Relaxed surfaces of PNO (Cc)

Miller indices refer to the conventional cell with roughly a = 6.5 Å, b = 6.5 Å, c = 4.7 Å, beta = 131.0°. A slab's termination, or an adsorbate's site, needn't be the most stable one. Unless it was free, the lattice is the bulk crystal's, which may come from another functional.

A (001) slab (20 N, 20 O and 20 P atoms), relaxed in r2SCAN with the first 32 atoms held:
60
Lattice="6.5537 0 0 0 6.571 0 0 0 31.1294" pbc="T T F"
P 1.222 0.723 11.194
P 4.498 4.009 11.194
N 6.507 0.462 12.063
O 2.454 1.242 12.076
N 3.23 3.747 12.063
O 5.731 4.528 12.076
P 2.731 2.562 12.941
P 6.008 5.848 12.941
O 3.964 2.043 13.823
N 1.463 2.824 13.811
O 0.687 5.329 13.823
N 4.74 6.109 13.811
P 4.241 0.723 14.689
P 0.964 4.009 14.689
N 2.973 0.462 15.558
O 5.474 1.242 15.571
N 6.25 3.747 15.558
O 2.197 4.528 15.571
P 5.751 2.562 16.437
P 2.474 5.848 16.437
O 0.43 2.043 17.319
N 4.483 2.824 17.306
O 3.707 5.329 17.319
N 1.206 6.109 17.306
P 0.707 0.723 18.184
P 3.984 4.009 18.184
N 5.992 0.462 19.054
O 1.94 1.242 19.066
N 2.716 3.747 19.054
O 5.216 4.528 19.066
P 2.217 2.562 19.932
P 5.494 5.848 19.932
O 0.896 3.932 6.5
N 0.06 6.143 7.619
P 0.843 4.695 7.734
O 2.453 5.062 8.123
P 5.504 0.435 8.154
O 6.025 1.903 8.241
N 4.023 0.406 8.568
N 0.307 4.135 9.114
P 3.048 5.907 9.288
P 6.309 2.791 9.561
O 4.178 5.155 10.157
N 1.877 6.266 10.236
O 0.928 2.01 10.309
N 5.021 2.74 10.446
N 0.932 2.872 20.743
O 0.074 5.313 20.836
O 3.405 2.103 20.868
N 4.298 6.263 20.938
P 0.813 4.135 21.68
O 2.172 4.937 21.686
P 4.079 1.097 21.897
O 5.278 1.906 22.348
P 3.501 5.423 22.362
N 3.254 0.31 22.988
N 4.197 4.221 22.951
N 0.237 3.936 23.082
P 5.392 3.31 23.524
O 5.234 2.726 24.835
